Relaxed structures: F-43m InSb(110) on P42/mnm ZnF2(100)

1 cell of InSb(110) on 2 of ZnF2(100), with [1-10] along [010]; the film is strained by +1.5% and −4.0% in the plane and +1.6% along its normal. The learned potential PET-MAD placed the film on the substrate, for up to three pairs of terminations. DFT then relaxed up to 6 Å on each side of the interface, with the rest of the substrate held and the rest of the film rigid, and the same atoms of each slab alone.

The interface (32 F, 10 In, 10 Sb and 16 Zn atoms), relaxed in r2SCAN+rVV10:
68
Lattice="0 4.683 0 -6.264 0 0 0 0 56" pbc="T T F"
F -3.135 1.725 7.247
F -0.003 1.725 7.247
Zn -4.7 2.306 8.22
Zn -1.568 2.306 8.22
F -3.133 3.37 9.097
F -0.001 3.37 9.097
F -4.697 0.973 9.71
F -1.565 0.973 9.71
Zn -6.263 0.006 10.595
Zn -3.131 0.006 10.595
F -4.696 3.748 11.498
F -1.564 3.748 11.498
F -3.132 1.41 12.033
F 0 1.41 12.033
Zn -4.698 2.341 12.94
Zn -1.566 2.341 12.94
F -3.132 3.265 13.863
F 0 3.265 13.863
F -4.698 0.924 14.358
F -1.566 0.924 14.358
Zn -3.132 0 15.281
Zn 0 0 15.281
F -4.698 3.76 16.205
F -1.566 3.76 16.205
F -3.132 1.418 16.699
F 0 1.418 16.699
Zn -4.698 2.341 17.623
Zn -1.566 2.341 17.623
F -3.132 3.265 18.546
F 0 3.265 18.546
F -4.698 0.924 19.041
F -1.566 0.924 19.041
Zn -3.132 0 19.964
Zn 0 0 19.964
F -4.686 3.729 20.85
F -1.577 3.737 20.854
F -6.26 1.366 21.429
F -3.132 1.39 21.429
Zn -4.678 2.333 22.304
Zn -1.587 2.373 22.3
F -6.245 3.332 23.061
F -3.156 3.363 23.223
F -1.549 1.051 23.781
F -4.71 1.028 23.87
Zn -0.03 4.647 24.512
Zn -3.09 0.02 24.761
F -1.471 3.755 25.436
F -4.852 3.784 25.556
Sb -2.941 1.343 27.209
In -4.364 3.678 27.771
In -1.59 1.198 29.665
Sb -0.049 3.548 29.753
Sb -3.131 1.24 32.047
In -4.697 3.581 32.047
In -1.565 1.24 34.391
Sb -6.263 3.581 34.391
Sb -3.131 1.24 36.734
In -4.697 3.581 36.734
In -1.565 1.24 39.078
Sb -6.263 3.581 39.078
Sb -3.131 1.24 41.422
In -4.697 3.581 41.422
In -1.565 1.24 43.765
Sb -6.263 3.581 43.765
Sb -3.176 1.244 46.071
In -4.759 3.586 46.174
In -1.095 1.244 47.929
Sb -6.024 3.585 48.728

The strained slab of F-43m InSb(110) alone (10 In and 10 Sb atoms), relaxed in r2SCAN+rVV10:
20
Lattice="0 4.683 0 -6.264 0 0 0 0 35.84" pbc="T T F"
Sb -2.848 1.276 7.077
In -4.189 3.617 7.892
In -1.601 1.275 9.636
Sb -0.007 3.616 9.756
Sb -3.089 1.271 12.061
In -4.655 3.613 12.061
In -1.523 1.271 14.405
Sb -6.221 3.613 14.405
Sb -3.089 1.271 16.748
In -4.655 3.613 16.748
In -1.523 1.271 19.092
Sb -6.221 3.613 19.092
Sb -3.089 1.271 21.435
In -4.655 3.613 21.435
In -1.523 1.271 23.779
Sb -6.221 3.613 23.779
Sb -3.134 1.276 26.084
In -4.717 3.618 26.187
In -1.053 1.276 27.942
Sb -5.982 3.617 28.742
